Relaxed crystal structures

KTa(BO3)2 (R-3), relaxed in r2SCAN+rVV10:
{"group": "R-3", "cell": {"a": 5.059, "c": 16.526}, "sites": [["K", "3a", 0, 0, 0], ["Ta", "3b", 0, 0, 0.5], ["B", "6c", 0, 0, 0.2353], ["O", "18f", 0.2067, -0.0994, 0.236]]}

Na2TaNbO6 (R3), relaxed in r2SCAN+rVV10:
{"group": "R3", "cell": {"a": 5.325, "c": 15.41}, "sites": [["Na", "3a", 0, 0, 0.3585], ["Na", "3a", 0, 0, 0.6415], ["Ta", "3a", 0, 0, 0.1492], ["Nb", "3a", 0, 0, 0.8497], ["O", "9b", 0.3209, 0.0507, 0.2382], ["O", "9b", 0.6781, 0.9485, 0.7597]]}

Na2TaNbO6 (R-3), relaxed in r2SCAN:
{"group": "R-3", "cell": {"a": 5.338, "c": 31.148}, "sites": [["Na", "6c", 0, 0, 0.0711], ["Na", "6c", 0, 0, 0.5706], ["Ta", "6c", 0, 0, 0.674], ["Nb", "6c", 0, 0, 0.1759], ["O", "18f", 0.0113, 0.6137, 0.0359], ["O", "18f", 0.0111, 0.6148, 0.536]]}

Mg2AlTaO6 (R3), relaxed in r2SCAN+rVV10:
{"group": "R3", "cell": {"a": 5.037, "c": 13.827}, "sites": [["Mg", "3a", 0, 0, 0.358], ["Mg", "3a", 0, 0, 0.6449], ["Ta", "3a", 0, 0, 0.1518], ["Al", "3a", 0, 0, 0.8545], ["O", "9b", 0.3209, 0.0283, 0.2495], ["O", "9b", 0.6964, 0.9898, 0.7581]]}

Mg2ScTaO6 (P-1), relaxed in r2SCAN+rVV10:
{"group": "P-1", "cell": {"a": 6.055, "b": 6.174, "c": 6.091, "alpha": 91.41, "beta": 91.54, "gamma": 91.21}, "sites": [["Ta", "1a", 0, 0, 0], ["Ta", "1h", 0.5, 0.5, 0.5], ["Sc", "2i", 0.2483, 0.4288, 0.9311], ["Mg", "2i", 0.9401, 0.243, 0.4405], ["Mg", "2i", 0.4348, 0.95, 0.2586], ["O", "2i", 0.421, 0.5721, 0.1897], ["O", "2i", 0.1939, 0.4234, 0.5823], ["O", "2i", 0.576, 0.1999, 0.4253], ["O", "2i", 0.3072, 0.0965, 0.9467], ["O", "2i", 0.9608, 0.3085, 0.0944], ["O", "2i", 0.0969, 0.9549, 0.3036]]}
